Relaxed structures: Si0.21875Ge0.78125/Si on Si0.5Ge0.5(001)

Each layer is strained to the substrate's lattice, and an alloy is one quasirandom cell.

A superlattice of the two layers (Ge36Si60), relaxed in r2SCAN:
96
Lattice="7.8362 0 0 0 7.8362 0 0 0 32.9612" pbc="T T T"
Si 3.914 0.001 0.727
Ge 0.004 3.923 0.669
Ge 3.915 3.915 0.682
Ge 0.005 7.83 0.716
Si 5.857 0.002 2.076
Ge 1.955 3.942 2.119
Ge 5.882 3.912 2.106
Si 1.98 7.814 2.098
Ge 1.935 1.927 3.5
Ge 5.902 1.918 3.509
Si 1.964 5.908 3.481
Ge 5.872 5.913 3.488
Si 0.006 1.941 4.91
Ge 3.914 1.945 4.915
Ge 0.031 5.894 4.887
Ge 3.887 5.891 4.904
Ge 0.032 0.023 6.331
Ge 0.004 3.894 6.294
Ge 3.914 3.915 6.327
Ge 3.887 0.003 6.365
Ge 5.887 0.005 7.748
Si 1.95 0.009 7.752
Ge 1.954 3.907 7.757
Ge 5.883 3.913 7.753
Ge 1.959 5.912 9.147
Ge 1.935 1.922 9.179
Ge 5.901 1.95 9.204
Ge 5.878 5.885 9.175
Si 0.01 1.944 10.592
Ge 3.909 1.919 10.615
Ge 0.007 5.891 10.587
Ge 3.912 5.917 10.61
Ge 0.004 0.025 12.025
Ge 0.013 3.893 11.969
Ge 3.906 3.917 11.998
Si 3.914 0.001 12.05
Si 5.859 0.008 13.387
Ge 1.951 3.937 13.435
Ge 5.886 3.908 13.399
Si 1.977 7.821 13.41
Ge 1.938 1.926 14.821
Ge 5.899 1.927 14.816
Si 1.957 5.91 14.788
Ge 5.879 5.908 14.782
Si 0 1.945 16.225
Ge 3.918 1.951 16.238
Ge 0.027 5.894 16.202
Ge 3.891 5.887 16.201
Si 0.003 0.022 17.59
Si 0.004 3.899 17.559
Si 3.914 3.926 17.589
Si 3.914 7.83 17.609
Si 1.955 0.004 18.933
Si 1.953 3.915 18.915
Si 5.883 3.922 18.906
Si 5.881 7.834 18.924
Si 1.959 1.963 20.264
Si 5.877 1.964 20.252
Si 1.952 5.874 20.257
Si 5.884 5.874 20.257
Si 3.92 1.962 21.595
Si 7.833 1.962 21.595
Si -0.001 5.875 21.6
Si 3.918 5.875 21.588
Si 3.919 -0.001 22.929
Si 7.835 0.001 22.932
Si 3.919 3.92 22.932
Si 7.835 3.918 22.934
Si 1.959 0 24.269
Si 5.877 0 24.27
Si 1.959 3.918 24.268
Si 5.877 3.919 24.269
Si 1.959 1.961 25.605
Si 5.877 1.961 25.606
Si 1.958 5.876 25.606
Si 5.878 5.876 25.606
Si 0 1.963 26.945
Si 3.918 1.961 26.94
Si 3.918 5.875 26.941
Si 7.835 5.874 26.946
Si -0.001 0 28.275
Si 3.918 0.001 28.271
Si 3.919 3.917 28.281
Si 7.835 3.918 28.293
Si 1.961 -0.001 29.605
Si 5.875 0.002 29.608
Si 1.966 3.918 29.626
Si 5.87 3.916 29.63
Si 1.964 1.948 30.952
Si 5.872 1.947 30.962
Si 1.966 5.888 30.954
Si 5.87 5.888 30.953
Si 0.006 1.947 32.278
Si 3.912 1.923 32.302
Si -0.001 5.888 32.268
Si 3.919 5.911 32.303
